Relaxed structures from a DFT study of an adlayer of C6H6 on Mo/N-terminated β-Mo2N(001)

They can include metastable forms and reference structures, such as a clean host or a free molecule. Learned potentials proposed many of the starting structures, and made any amorphous part.

A slab (C12H12Mo108N54), relaxed in rev-vdW-DF2 with the first 108 atoms held:
186
Lattice="12.7318 0 0 0 12.7318 0 0 0 30" pbc="T T F"
Mo 2.132 0 6
Mo 6.376 0 6
Mo 10.62 0 6
Mo 2.132 4.244 6
Mo 6.376 4.244 6
Mo 10.62 4.244 6
Mo 2.132 8.488 6
Mo 6.376 8.488 6
Mo 10.62 8.488 6
N 0.01 0 6.094
N 4.254 0 6.094
N 8.498 0 6.094
N 0.01 4.244 6.094
N 4.254 4.244 6.094
N 8.498 4.244 6.094
N 0.01 8.488 6.094
N 4.254 8.488 6.094
N 8.498 8.488 6.094
Mo 0.01 2.122 6.189
Mo 4.254 2.122 6.189
Mo 8.498 2.122 6.189
Mo 0.01 6.366 6.189
Mo 4.254 6.366 6.189
Mo 8.498 6.366 6.189
Mo 0.01 10.61 6.189
Mo 4.254 10.61 6.189
Mo 8.498 10.61 6.189
Mo 2.132 2.122 7.997
Mo 6.376 2.122 7.997
Mo 10.62 2.122 7.997
Mo 2.132 6.366 7.997
Mo 6.376 6.366 7.997
Mo 10.62 6.366 7.997
Mo 2.132 10.61 7.997
Mo 6.376 10.61 7.997
Mo 10.62 10.61 7.997
N 2.132 0 8.091
N 6.376 0 8.091
N 10.62 0 8.091
N 2.132 4.244 8.091
N 6.376 4.244 8.091
N 10.62 4.244 8.091
N 2.132 8.488 8.091
N 6.376 8.488 8.091
N 10.62 8.488 8.091
Mo 0.01 0 8.185
Mo 4.254 0 8.185
Mo 8.498 0 8.185
Mo 0.01 4.244 8.185
Mo 4.254 4.244 8.185
Mo 8.498 4.244 8.185
Mo 0.01 8.488 8.185
Mo 4.254 8.488 8.185
Mo 8.498 8.488 8.185
Mo 0.01 2.122 9.993
Mo 4.254 2.122 9.993
Mo 8.498 2.122 9.993
Mo 0.01 6.366 9.993
Mo 4.254 6.366 9.993
Mo 8.498 6.366 9.993
Mo 0.01 10.61 9.993
Mo 4.254 10.61 9.993
Mo 8.498 10.61 9.993
N 2.132 2.122 10.088
N 6.376 2.122 10.088
N 10.62 2.122 10.088
N 2.132 6.366 10.088
N 6.376 6.366 10.088
N 10.62 6.366 10.088
N 2.132 10.61 10.088
N 6.376 10.61 10.088
N 10.62 10.61 10.088
Mo 2.132 0 10.182
Mo 6.376 0 10.182
Mo 10.62 0 10.182
Mo 2.132 4.244 10.182
Mo 6.376 4.244 10.182
Mo 10.62 4.244 10.182
Mo 2.132 8.488 10.182
Mo 6.376 8.488 10.182
Mo 10.62 8.488 10.182
Mo 0.01 0 11.99
Mo 4.254 0 11.99
Mo 8.498 0 11.99
Mo 0.01 4.244 11.99
Mo 4.254 4.244 11.99
Mo 8.498 4.244 11.99
Mo 0.01 8.488 11.99
Mo 4.254 8.488 11.99
Mo 8.498 8.488 11.99
N 0.01 2.122 12.084
N 4.254 2.122 12.084
N 8.498 2.122 12.084
N 0.01 6.366 12.084
N 4.254 6.366 12.084
N 8.498 6.366 12.084
N 0.01 10.61 12.084
N 4.254 10.61 12.084
N 8.498 10.61 12.084
Mo 2.132 2.122 12.178
Mo 6.376 2.122 12.178
Mo 10.62 2.122 12.178
Mo 2.132 6.366 12.178
Mo 6.376 6.366 12.178
Mo 10.62 6.366 12.178
Mo 2.132 10.61 12.178
Mo 6.376 10.61 12.178
Mo 10.62 10.61 12.178
Mo 10.626 0 13.91
N 0.013 0 14.042
N 8.497 0 14.04
N 0.006 4.242 14.034
N 0.007 8.489 14.033
N 4.255 0 14.088
Mo 2.115 4.237 14.121
N 4.255 4.247 14.055
N 8.5 4.245 14.055
Mo 10.637 4.249 14.132
Mo 2.116 8.494 14.119
N 4.255 8.486 14.055
N 8.5 8.486 14.056
Mo 10.637 8.483 14.133
Mo 2.091 0 14.194
Mo 6.409 0 14.197
Mo 6.376 4.252 14.156
Mo 6.376 8.48 14.156
Mo 0.017 2.138 14.284
Mo 4.236 2.118 14.263
Mo 8.497 2.118 14.257
Mo 0 6.366 14.288
Mo 4.285 6.366 14.25
Mo 8.477 6.366 14.26
Mo 0.017 10.594 14.283
Mo 4.237 10.615 14.263
Mo 8.498 10.614 14.258
N 10.615 0 15.917
Mo 2.165 2.119 15.976
Mo 6.355 2.122 15.963
Mo 10.608 2.07 15.992
Mo 4.297 4.234 16.048
Mo 8.467 4.244 16.042
Mo 2.099 6.368 16.007
Mo 6.377 6.366 15.969
Mo 10.649 6.364 16.029
Mo 4.298 8.498 16.048
Mo 8.466 8.487 16.042
Mo 2.165 10.612 15.975
Mo 6.355 10.61 15.962
Mo 10.608 10.662 15.991
Mo 4.248 0 16.078
Mo 8.443 0.001 16.099
Mo 0.011 4.301 16.112
Mo 0.006 8.432 16.112
Mo 0.054 12.73 16.104
N 2.175 4.202 16.223
N 2.173 8.53 16.22
N 6.383 4.245 16.348
N 10.58 4.208 16.251
N 6.383 8.486 16.349
N 10.577 8.523 16.251
N 2.156 0 16.385
N 6.338 0 16.386
C 10.606 1.477 18.162
C 1.522 6.382 18.206
C 11.285 6.354 18.221
C 10.593 11.252 18.162
C 9.352 0.709 18.288
C 11.854 0.699 18.295
C 9.345 12.03 18.287
C 11.846 12.018 18.296
C 0.741 5.15 18.411
C 12.091 5.135 18.415
C 0.716 7.603 18.406
C 12.066 7.586 18.419
H 0.002 1.215 18.687
H 8.475 1.236 18.673
H 10.6 2.429 18.708
H 1.279 4.248 18.719
H 11.579 4.226 18.737
H 2.483 6.393 18.736
H 1.234 8.514 18.718
H 11.534 8.485 18.736
H 10.579 10.299 18.706
H 8.464 11.512 18.674
H 12.723 11.493 18.684
H 10.325 6.344 18.756

A slab (C12H12Mo108N54), relaxed in rev-vdW-DF2 with the first 108 atoms held:
186
Lattice="12.7318 0 0 0 12.7318 0 0 0 30" pbc="T T F"
Mo 2.132 0 6
Mo 6.376 0 6
Mo 10.62 0 6
Mo 2.132 4.244 6
Mo 6.376 4.244 6
Mo 10.62 4.244 6
Mo 2.132 8.488 6
Mo 6.376 8.488 6
Mo 10.62 8.488 6
N 0.01 0 6.094
N 4.254 0 6.094
N 8.498 0 6.094
N 0.01 4.244 6.094
N 4.254 4.244 6.094
N 8.498 4.244 6.094
N 0.01 8.488 6.094
N 4.254 8.488 6.094
N 8.498 8.488 6.094
Mo 0.01 2.122 6.189
Mo 4.254 2.122 6.189
Mo 8.498 2.122 6.189
Mo 0.01 6.366 6.189
Mo 4.254 6.366 6.189
Mo 8.498 6.366 6.189
Mo 0.01 10.61 6.189
Mo 4.254 10.61 6.189
Mo 8.498 10.61 6.189
Mo 2.132 2.122 7.997
Mo 6.376 2.122 7.997
Mo 10.62 2.122 7.997
Mo 2.132 6.366 7.997
Mo 6.376 6.366 7.997
Mo 10.62 6.366 7.997
Mo 2.132 10.61 7.997
Mo 6.376 10.61 7.997
Mo 10.62 10.61 7.997
N 2.132 0 8.091
N 6.376 0 8.091
N 10.62 0 8.091
N 2.132 4.244 8.091
N 6.376 4.244 8.091
N 10.62 4.244 8.091
N 2.132 8.488 8.091
N 6.376 8.488 8.091
N 10.62 8.488 8.091
Mo 0.01 0 8.185
Mo 4.254 0 8.185
Mo 8.498 0 8.185
Mo 0.01 4.244 8.185
Mo 4.254 4.244 8.185
Mo 8.498 4.244 8.185
Mo 0.01 8.488 8.185
Mo 4.254 8.488 8.185
Mo 8.498 8.488 8.185
Mo 0.01 2.122 9.993
Mo 4.254 2.122 9.993
Mo 8.498 2.122 9.993
Mo 0.01 6.366 9.993
Mo 4.254 6.366 9.993
Mo 8.498 6.366 9.993
Mo 0.01 10.61 9.993
Mo 4.254 10.61 9.993
Mo 8.498 10.61 9.993
N 2.132 2.122 10.088
N 6.376 2.122 10.088
N 10.62 2.122 10.088
N 2.132 6.366 10.088
N 6.376 6.366 10.088
N 10.62 6.366 10.088
N 2.132 10.61 10.088
N 6.376 10.61 10.088
N 10.62 10.61 10.088
Mo 2.132 0 10.182
Mo 6.376 0 10.182
Mo 10.62 0 10.182
Mo 2.132 4.244 10.182
Mo 6.376 4.244 10.182
Mo 10.62 4.244 10.182
Mo 2.132 8.488 10.182
Mo 6.376 8.488 10.182
Mo 10.62 8.488 10.182
Mo 0.01 0 11.99
Mo 4.254 0 11.99
Mo 8.498 0 11.99
Mo 0.01 4.244 11.99
Mo 4.254 4.244 11.99
Mo 8.498 4.244 11.99
Mo 0.01 8.488 11.99
Mo 4.254 8.488 11.99
Mo 8.498 8.488 11.99
N 0.01 2.122 12.084
N 4.254 2.122 12.084
N 8.498 2.122 12.084
N 0.01 6.366 12.084
N 4.254 6.366 12.084
N 8.498 6.366 12.084
N 0.01 10.61 12.084
N 4.254 10.61 12.084
N 8.498 10.61 12.084
Mo 2.132 2.122 12.178
Mo 6.376 2.122 12.178
Mo 10.62 2.122 12.178
Mo 2.132 6.366 12.178
Mo 6.376 6.366 12.178
Mo 10.62 6.366 12.178
Mo 2.132 10.61 12.178
Mo 6.376 10.61 12.178
Mo 10.62 10.61 12.178
Mo 2.131 8.48 13.903
N 0.015 4.248 14.032
N 0.007 8.484 14.038
N 4.257 8.485 14.037
N 0.012 12.723 14.033
Mo 2.124 0.012 14.135
N 4.247 0.007 14.053
N 8.501 0.002 14.066
N 4.244 4.244 14.063
N 8.5 4.243 14.057
Mo 10.64 4.247 14.121
N 8.499 8.49 14.085
Mo 6.378 0.012 14.155
Mo 0.006 2.131 14.229
Mo 8.462 2.129 14.248
Mo 2.097 4.224 14.176
Mo 6.373 4.236 14.163
Mo 6.344 8.486 14.192
Mo 10.653 8.502 14.195
Mo 10.639 12.73 14.16
Mo 4.277 2.122 14.255
Mo 0.003 6.363 14.27
Mo 4.24 6.363 14.267
Mo 8.507 6.372 14.264
Mo 0.011 10.61 14.267
Mo 4.265 10.606 14.254
Mo 8.524 10.613 14.269
N 2.14 8.475 15.908
Mo 4.315 0.007 16.041
Mo 6.375 2.123 15.968
Mo 10.682 2.144 16.005
Mo 2.139 6.41 15.995
Mo 6.391 6.363 15.963
Mo 10.6 6.379 15.971
Mo 2.149 10.553 15.987
Mo 6.403 10.615 15.962
Mo 10.616 10.629 15.986
Mo 8.484 0.017 16.06
Mo 0.009 0.103 16.066
Mo 2.062 2.081 16.124
Mo 4.256 4.223 16.054
Mo 8.428 4.252 16.055
Mo 4.309 8.501 16.096
Mo 8.508 8.487 16.075
Mo 12.698 8.486 16.093
Mo 12.723 4.114 16.155
N 10.55 4.312 16.224
N 2.146 4.247 16.307
N 2.2 12.658 16.26
N 10.608 12.727 16.299
N 6.398 0.005 16.35
N 6.339 4.24 16.358
N 6.416 8.489 16.379
N 10.6 8.508 16.383
C 0.495 1.59 17.811
C 12.19 2.637 17.81
H 11.112 2.28 18.003
H 0.135 0.528 18.078
C 2.209 7.039 18.16
C 2.104 9.988 18.157
C 0.936 7.758 18.291
C 3.433 7.851 18.278
C 0.878 9.171 18.277
C 3.379 9.262 18.282
C 1.793 1.89 18.404
C 12.476 3.912 18.459
H 2.426 1.04 18.671
H 11.62 4.529 18.744
H 2.254 6.064 18.657
H 0.071 7.2 18.66
H 4.327 7.363 18.677
H 12.715 9.658 18.673
H 4.242 9.818 18.66
H 2.068 10.949 18.687
C 1.933 3.085 19.198
C 0.947 4.031 19.242
H 2.84 3.205 19.795
H 1.05 4.899 19.896

A slab (C18H18Mo108N54), relaxed in rev-vdW-DF2 with the first 108 atoms held:
198
Lattice="12.7318 0 0 0 12.7318 0 0 0 30" pbc="T T F"
Mo 2.132 0 6
Mo 6.376 0 6
Mo 10.62 0 6
Mo 2.132 4.244 6
Mo 6.376 4.244 6
Mo 10.62 4.244 6
Mo 2.132 8.488 6
Mo 6.376 8.488 6
Mo 10.62 8.488 6
N 0.01 0 6.094
N 4.254 0 6.094
N 8.498 0 6.094
N 0.01 4.244 6.094
N 4.254 4.244 6.094
N 8.498 4.244 6.094
N 0.01 8.488 6.094
N 4.254 8.488 6.094
N 8.498 8.488 6.094
Mo 0.01 2.122 6.189
Mo 4.254 2.122 6.189
Mo 8.498 2.122 6.189
Mo 0.01 6.366 6.189
Mo 4.254 6.366 6.189
Mo 8.498 6.366 6.189
Mo 0.01 10.61 6.189
Mo 4.254 10.61 6.189
Mo 8.498 10.61 6.189
Mo 2.132 2.122 7.997
Mo 6.376 2.122 7.997
Mo 10.62 2.122 7.997
Mo 2.132 6.366 7.997
Mo 6.376 6.366 7.997
Mo 10.62 6.366 7.997
Mo 2.132 10.61 7.997
Mo 6.376 10.61 7.997
Mo 10.62 10.61 7.997
N 2.132 0 8.091
N 6.376 0 8.091
N 10.62 0 8.091
N 2.132 4.244 8.091
N 6.376 4.244 8.091
N 10.62 4.244 8.091
N 2.132 8.488 8.091
N 6.376 8.488 8.091
N 10.62 8.488 8.091
Mo 0.01 0 8.185
Mo 4.254 0 8.185
Mo 8.498 0 8.185
Mo 0.01 4.244 8.185
Mo 4.254 4.244 8.185
Mo 8.498 4.244 8.185
Mo 0.01 8.488 8.185
Mo 4.254 8.488 8.185
Mo 8.498 8.488 8.185
Mo 0.01 2.122 9.993
Mo 4.254 2.122 9.993
Mo 8.498 2.122 9.993
Mo 0.01 6.366 9.993
Mo 4.254 6.366 9.993
Mo 8.498 6.366 9.993
Mo 0.01 10.61 9.993
Mo 4.254 10.61 9.993
Mo 8.498 10.61 9.993
N 2.132 2.122 10.088
N 6.376 2.122 10.088
N 10.62 2.122 10.088
N 2.132 6.366 10.088
N 6.376 6.366 10.088
N 10.62 6.366 10.088
N 2.132 10.61 10.088
N 6.376 10.61 10.088
N 10.62 10.61 10.088
Mo 2.132 0 10.182
Mo 6.376 0 10.182
Mo 10.62 0 10.182
Mo 2.132 4.244 10.182
Mo 6.376 4.244 10.182
Mo 10.62 4.244 10.182
Mo 2.132 8.488 10.182
Mo 6.376 8.488 10.182
Mo 10.62 8.488 10.182
Mo 0.01 0 11.99
Mo 4.254 0 11.99
Mo 8.498 0 11.99
Mo 0.01 4.244 11.99
Mo 4.254 4.244 11.99
Mo 8.498 4.244 11.99
Mo 0.01 8.488 11.99
Mo 4.254 8.488 11.99
Mo 8.498 8.488 11.99
N 0.01 2.122 12.084
N 4.254 2.122 12.084
N 8.498 2.122 12.084
N 0.01 6.366 12.084
N 4.254 6.366 12.084
N 8.498 6.366 12.084
N 0.01 10.61 12.084
N 4.254 10.61 12.084
N 8.498 10.61 12.084
Mo 2.132 2.122 12.178
Mo 6.376 2.122 12.178
Mo 10.62 2.122 12.178
Mo 2.132 6.366 12.178
Mo 6.376 6.366 12.178
Mo 10.62 6.366 12.178
Mo 2.132 10.61 12.178
Mo 6.376 10.61 12.178
Mo 10.62 10.61 12.178
Mo 6.376 0 13.911
Mo 2.132 4.244 13.911
Mo 10.62 8.488 13.911
N 8.504 0.003 14.044
N 0.004 4.24 14.045
N 4.26 4.247 14.044
N 0.016 8.491 14.045
N 8.492 8.484 14.045
N 4.248 12.728 14.045
N 0.01 0 14.079
N 8.498 4.244 14.079
N 4.254 8.488 14.079
Mo 10.589 0.019 14.194
Mo 10.65 4.225 14.195
Mo 6.345 4.262 14.194
Mo 2.102 8.507 14.194
Mo 6.407 8.469 14.194
Mo 2.162 12.713 14.195
Mo 4.254 2.122 14.264
Mo 8.534 2.122 14.274
Mo 12.705 2.122 14.274
Mo 0.01 6.365 14.264
Mo 4.29 6.366 14.274
Mo 8.461 6.365 14.274
Mo 0.046 10.61 14.274
Mo 4.217 10.609 14.274
Mo 8.498 10.609 14.264
N 6.376 -0.001 15.915
N 2.132 4.244 15.915
N 10.62 8.487 15.915
Mo 6.382 2.068 16.001
Mo 10.62 2.122 16.008
Mo 2.126 2.176 16.001
Mo 2.138 6.312 16.001
Mo 6.376 6.366 16.008
Mo 10.614 6.419 16.001
Mo 2.132 10.61 16.008
Mo 10.626 10.556 16.001
Mo 6.37 10.663 16.001
Mo 0.01 -0.001 16.058
Mo 4.201 0.002 16.105
Mo 4.307 4.242 16.105
Mo 8.498 4.243 16.058
Mo 12.689 4.246 16.105
Mo 0.063 8.486 16.105
Mo 4.253 8.488 16.058
Mo 8.445 8.489 16.105
Mo 8.551 12.73 16.105
N 10.657 0.014 16.388
N 10.582 4.229 16.388
N 6.413 4.258 16.388
N 2.169 8.502 16.388
N 6.338 8.473 16.388
N 2.095 12.717 16.389
C 6.316 1.478 18.16
C 2.192 2.767 18.161
C 2.073 5.722 18.16
C 10.679 7.011 18.161
C 10.56 9.966 18.16
C 6.436 11.255 18.16
C 5.095 0.649 18.269
C 7.591 0.762 18.286
C 0.917 3.483 18.287
C 3.414 3.596 18.269
C 0.851 4.893 18.269
C 3.347 5.007 18.286
C 9.404 7.726 18.287
C 11.901 7.839 18.27
C 9.338 9.137 18.269
C 11.834 9.25 18.287
C 5.161 11.97 18.287
C 7.657 12.083 18.269
H 4.197 1.111 18.682
H 8.451 1.321 18.665
H 2.224 1.807 18.694
H 6.284 2.438 18.692
H 0.058 2.924 18.666
H 4.311 3.135 18.683
H 12.685 5.355 18.683
H 4.207 5.566 18.664
H 10.711 6.051 18.694
H 2.04 6.682 18.692
H 8.544 7.167 18.666
H 0.066 7.377 18.684
H 8.441 9.599 18.683
H 12.694 9.809 18.665
H 6.468 10.295 18.694
H 10.528 10.925 18.692
H 4.301 11.411 18.666
H 8.555 11.622 18.683

A slab (C18H18Mo108N54), relaxed in rev-vdW-DF2 with the first 108 atoms held:
198
Lattice="12.7318 0 0 0 12.7318 0 0 0 30" pbc="T T F"
Mo 2.132 0 6
Mo 6.376 0 6
Mo 10.62 0 6
Mo 2.132 4.244 6
Mo 6.376 4.244 6
Mo 10.62 4.244 6
Mo 2.132 8.488 6
Mo 6.376 8.488 6
Mo 10.62 8.488 6
N 0.01 0 6.094
N 4.254 0 6.094
N 8.498 0 6.094
N 0.01 4.244 6.094
N 4.254 4.244 6.094
N 8.498 4.244 6.094
N 0.01 8.488 6.094
N 4.254 8.488 6.094
N 8.498 8.488 6.094
Mo 0.01 2.122 6.189
Mo 4.254 2.122 6.189
Mo 8.498 2.122 6.189
Mo 0.01 6.366 6.189
Mo 4.254 6.366 6.189
Mo 8.498 6.366 6.189
Mo 0.01 10.61 6.189
Mo 4.254 10.61 6.189
Mo 8.498 10.61 6.189
Mo 2.132 2.122 7.997
Mo 6.376 2.122 7.997
Mo 10.62 2.122 7.997
Mo 2.132 6.366 7.997
Mo 6.376 6.366 7.997
Mo 10.62 6.366 7.997
Mo 2.132 10.61 7.997
Mo 6.376 10.61 7.997
Mo 10.62 10.61 7.997
N 2.132 0 8.091
N 6.376 0 8.091
N 10.62 0 8.091
N 2.132 4.244 8.091
N 6.376 4.244 8.091
N 10.62 4.244 8.091
N 2.132 8.488 8.091
N 6.376 8.488 8.091
N 10.62 8.488 8.091
Mo 0.01 0 8.185
Mo 4.254 0 8.185
Mo 8.498 0 8.185
Mo 0.01 4.244 8.185
Mo 4.254 4.244 8.185
Mo 8.498 4.244 8.185
Mo 0.01 8.488 8.185
Mo 4.254 8.488 8.185
Mo 8.498 8.488 8.185
Mo 0.01 2.122 9.993
Mo 4.254 2.122 9.993
Mo 8.498 2.122 9.993
Mo 0.01 6.366 9.993
Mo 4.254 6.366 9.993
Mo 8.498 6.366 9.993
Mo 0.01 10.61 9.993
Mo 4.254 10.61 9.993
Mo 8.498 10.61 9.993
N 2.132 2.122 10.088
N 6.376 2.122 10.088
N 10.62 2.122 10.088
N 2.132 6.366 10.088
N 6.376 6.366 10.088
N 10.62 6.366 10.088
N 2.132 10.61 10.088
N 6.376 10.61 10.088
N 10.62 10.61 10.088
Mo 2.132 0 10.182
Mo 6.376 0 10.182
Mo 10.62 0 10.182
Mo 2.132 4.244 10.182
Mo 6.376 4.244 10.182
Mo 10.62 4.244 10.182
Mo 2.132 8.488 10.182
Mo 6.376 8.488 10.182
Mo 10.62 8.488 10.182
Mo 0.01 0 11.99
Mo 4.254 0 11.99
Mo 8.498 0 11.99
Mo 0.01 4.244 11.99
Mo 4.254 4.244 11.99
Mo 8.498 4.244 11.99
Mo 0.01 8.488 11.99
Mo 4.254 8.488 11.99
Mo 8.498 8.488 11.99
N 0.01 2.122 12.084
N 4.254 2.122 12.084
N 8.498 2.122 12.084
N 0.01 6.366 12.084
N 4.254 6.366 12.084
N 8.498 6.366 12.084
N 0.01 10.61 12.084
N 4.254 10.61 12.084
N 8.498 10.61 12.084
Mo 2.132 2.122 12.178
Mo 6.376 2.122 12.178
Mo 10.62 2.122 12.178
Mo 2.132 6.366 12.178
Mo 6.376 6.366 12.178
Mo 10.62 6.366 12.178
Mo 2.132 10.61 12.178
Mo 6.376 10.61 12.178
Mo 10.62 10.61 12.178
Mo 2.127 0.003 13.918
Mo 10.622 8.498 13.904
N 4.258 0.002 14.027
N 12.726 0.006 14.04
N 8.497 4.245 14.027
N 0.018 8.494 14.04
N 8.494 8.488 14.037
N 0.005 4.248 14.052
N 4.255 4.247 14.06
Mo 10.599 4.228 14.136
N 4.255 8.489 14.083
N 8.5 12.724 14.065
Mo 10.634 0.018 14.217
Mo 4.248 2.117 14.245
Mo 8.54 2.13 14.231
Mo 6.4 4.227 14.15
Mo 2.136 4.262 14.155
Mo 2.103 8.475 14.195
Mo 6.404 8.476 14.193
Mo 6.347 12.726 14.167
Mo 0.006 2.127 14.259
Mo 0.039 6.374 14.265
Mo 4.255 6.363 14.279
Mo 8.488 6.362 14.267
Mo 0.003 10.619 14.265
Mo 4.276 10.611 14.268
Mo 8.475 10.608 14.265
N 2.109 0.008 15.922
N 10.615 8.502 15.909
Mo 2.126 2.087 15.989
Mo 10.548 2.165 16.026
Mo 0.06 4.251 16.036
Mo 6.366 6.345 15.984
Mo 2.159 6.36 16.001
Mo 10.627 6.424 15.978
Mo 6.383 10.588 15.976
Mo 10.606 10.556 16
Mo 2.127 10.671 16.005
Mo 4.256 0.014 16.091
Mo 12.685 0.021 16.106
Mo 8.497 0.102 16.091
Mo 6.465 2.089 16.102
Mo 4.245 4.237 16.051
Mo 0.059 8.495 16.098
Mo 4.255 8.477 16.067
Mo 8.441 8.472 16.092
Mo 8.528 4.132 16.151
N 2.152 4.257 16.339
N 6.363 4.258 16.261
N 10.697 4.308 16.262
N 6.355 12.64 16.295
N 10.595 0.02 16.376
N 2.164 8.473 16.379
N 6.342 8.461 16.388
C 7.994 1.615 17.838
C 9.002 2.684 17.854
H 8.353 0.567 18.129
H 10.077 2.362 18.064
C 10.62 6.988 18.142
C 2.093 1.537 18.155
C 10.596 9.942 18.166
C 2.093 11.308 18.169
C 0.847 0.77 18.281
C 3.337 0.762 18.272
C 9.362 7.749 18.281
C 11.862 7.765 18.266
C 9.354 9.16 18.298
C 11.853 9.175 18.273
C 0.845 12.092 18.282
C 3.343 12.081 18.29
C 6.672 1.907 18.375
C 8.654 3.972 18.441
H 4.211 1.298 18.64
H 6.083 1.034 18.664
H 12.693 1.293 18.652
H 2.1 2.506 18.671
H 10.647 6.037 18.686
H 0.012 7.248 18.655
H 8.486 7.216 18.659
H 0.003 9.677 18.672
H 8.468 9.674 18.68
H 2.095 10.353 18.714
H 10.584 10.902 18.701
H 4.223 11.566 18.686
H 12.688 11.597 18.676
H 9.479 4.609 18.756
C 6.45 3.135 19.101
C 7.397 4.118 19.133
H 5.502 3.262 19.63
H 7.215 5.044 19.683

A slab (C18H18Mo108N54), relaxed in rev-vdW-DF2 with the first 108 atoms held:
198
Lattice="12.7318 0 0 0 12.7318 0 0 0 30" pbc="T T F"
Mo 2.132 0 6
Mo 6.376 0 6
Mo 10.62 0 6
Mo 2.132 4.244 6
Mo 6.376 4.244 6
Mo 10.62 4.244 6
Mo 2.132 8.488 6
Mo 6.376 8.488 6
Mo 10.62 8.488 6
N 0.01 0 6.094
N 4.254 0 6.094
N 8.498 0 6.094
N 0.01 4.244 6.094
N 4.254 4.244 6.094
N 8.498 4.244 6.094
N 0.01 8.488 6.094
N 4.254 8.488 6.094
N 8.498 8.488 6.094
Mo 0.01 2.122 6.189
Mo 4.254 2.122 6.189
Mo 8.498 2.122 6.189
Mo 0.01 6.366 6.189
Mo 4.254 6.366 6.189
Mo 8.498 6.366 6.189
Mo 0.01 10.61 6.189
Mo 4.254 10.61 6.189
Mo 8.498 10.61 6.189
Mo 2.132 2.122 7.997
Mo 6.376 2.122 7.997
Mo 10.62 2.122 7.997
Mo 2.132 6.366 7.997
Mo 6.376 6.366 7.997
Mo 10.62 6.366 7.997
Mo 2.132 10.61 7.997
Mo 6.376 10.61 7.997
Mo 10.62 10.61 7.997
N 2.132 0 8.091
N 6.376 0 8.091
N 10.62 0 8.091
N 2.132 4.244 8.091
N 6.376 4.244 8.091
N 10.62 4.244 8.091
N 2.132 8.488 8.091
N 6.376 8.488 8.091
N 10.62 8.488 8.091
Mo 0.01 0 8.185
Mo 4.254 0 8.185
Mo 8.498 0 8.185
Mo 0.01 4.244 8.185
Mo 4.254 4.244 8.185
Mo 8.498 4.244 8.185
Mo 0.01 8.488 8.185
Mo 4.254 8.488 8.185
Mo 8.498 8.488 8.185
Mo 0.01 2.122 9.993
Mo 4.254 2.122 9.993
Mo 8.498 2.122 9.993
Mo 0.01 6.366 9.993
Mo 4.254 6.366 9.993
Mo 8.498 6.366 9.993
Mo 0.01 10.61 9.993
Mo 4.254 10.61 9.993
Mo 8.498 10.61 9.993
N 2.132 2.122 10.088
N 6.376 2.122 10.088
N 10.62 2.122 10.088
N 2.132 6.366 10.088
N 6.376 6.366 10.088
N 10.62 6.366 10.088
N 2.132 10.61 10.088
N 6.376 10.61 10.088
N 10.62 10.61 10.088
Mo 2.132 0 10.182
Mo 6.376 0 10.182
Mo 10.62 0 10.182
Mo 2.132 4.244 10.182
Mo 6.376 4.244 10.182
Mo 10.62 4.244 10.182
Mo 2.132 8.488 10.182
Mo 6.376 8.488 10.182
Mo 10.62 8.488 10.182
Mo 0.01 0 11.99
Mo 4.254 0 11.99
Mo 8.498 0 11.99
Mo 0.01 4.244 11.99
Mo 4.254 4.244 11.99
Mo 8.498 4.244 11.99
Mo 0.01 8.488 11.99
Mo 4.254 8.488 11.99
Mo 8.498 8.488 11.99
N 0.01 2.122 12.084
N 4.254 2.122 12.084
N 8.498 2.122 12.084
N 0.01 6.366 12.084
N 4.254 6.366 12.084
N 8.498 6.366 12.084
N 0.01 10.61 12.084
N 4.254 10.61 12.084
N 8.498 10.61 12.084
Mo 2.132 2.122 12.178
Mo 6.376 2.122 12.178
Mo 10.62 2.122 12.178
Mo 2.132 6.366 12.178
Mo 6.376 6.366 12.178
Mo 10.62 6.366 12.178
Mo 2.132 10.61 12.178
Mo 6.376 10.61 12.178
Mo 10.62 10.61 12.178
Mo 6.378 0.002 13.909
Mo 2.134 4.248 13.92
N 4.248 -0.001 14.042
N 8.499 0.002 14.045
N 0.005 4.245 14.027
N 4.266 4.247 14.031
N 8.496 8.486 14.034
N 0.011 0.002 14.084
N 8.495 4.241 14.052
N 0.015 8.487 14.053
N 4.255 8.488 14.052
Mo 6.39 8.479 14.133
Mo 10.608 8.489 14.12
Mo 10.582 0.001 14.195
Mo 6.364 4.247 14.176
Mo 10.634 4.239 14.169
Mo 2.131 8.502 14.153
Mo 2.164 12.718 14.197
Mo 4.259 2.123 14.262
Mo 8.509 2.139 14.286
Mo 12.713 2.123 14.261
Mo 0.031 6.363 14.252
Mo 4.252 6.365 14.254
Mo 8.485 6.364 14.293
Mo 0.024 10.614 14.273
Mo 4.231 10.613 14.265
Mo 8.505 10.593 14.273
N 2.124 4.244 15.924
N 6.382 12.724 15.915
Mo 6.38 2.055 15.996
Mo 10.627 2.105 15.974
Mo 2.124 2.174 16.003
Mo 2.129 6.323 15.999
Mo 6.419 6.377 16.029
Mo 10.572 6.379 16.011
Mo 0.043 8.506 16.042
Mo 4.226 8.496 16.033
Mo 2.112 10.606 16.002
Mo 10.653 10.612 15.971
Mo 6.369 10.655 15.987
Mo 12.71 4.236 16.09
Mo 4.276 4.256 16.094
Mo 8.492 4.299 16.131
Mo 8.494 8.453 16.11
Mo 0.013 12.722 16.069
Mo 4.207 12.728 16.1
Mo 8.552 12.713 16.105
N 10.658 8.53 16.225
N 6.365 4.207 16.3
N 10.614 4.198 16.285
N 2.136 8.5 16.338
N 6.332 8.522 16.253
N 2.103 12.715 16.381
N 10.657 12.727 16.393
C 6.382 1.442 18.162
C 2.173 2.787 18.166
C 2.034 5.743 18.162
C 7.027 6.395 18.231
C 9.989 6.409 18.21
C 6.399 11.217 18.158
C 5.134 0.658 18.273
C 7.636 0.676 18.3
C 0.894 3.499 18.295
C 3.391 3.623 18.263
C 0.819 4.91 18.274
C 3.314 5.036 18.273
C 5.146 11.978 18.278
C 7.644 11.997 18.295
C 9.204 5.184 18.449
C 7.813 7.625 18.426
C 9.193 7.636 18.412
C 7.823 5.177 18.458
H 4.175 5.601 18.635
H 4.249 1.153 18.674
H 8.511 1.201 18.694
H 2.212 1.831 18.706
H 6.373 2.389 18.719
H 0.037 2.935 18.671
H 4.296 3.17 18.673
H 12.651 5.383 18.671
H 10.948 6.426 18.749
H 1.987 6.707 18.686
H 7.285 8.527 18.74
H 9.718 8.545 18.72
H 6.392 10.263 18.699
H 4.267 11.45 18.657
H 8.526 11.479 18.682
H 7.305 4.275 18.792
H 9.736 4.285 18.775
H 6.07 6.401 18.773
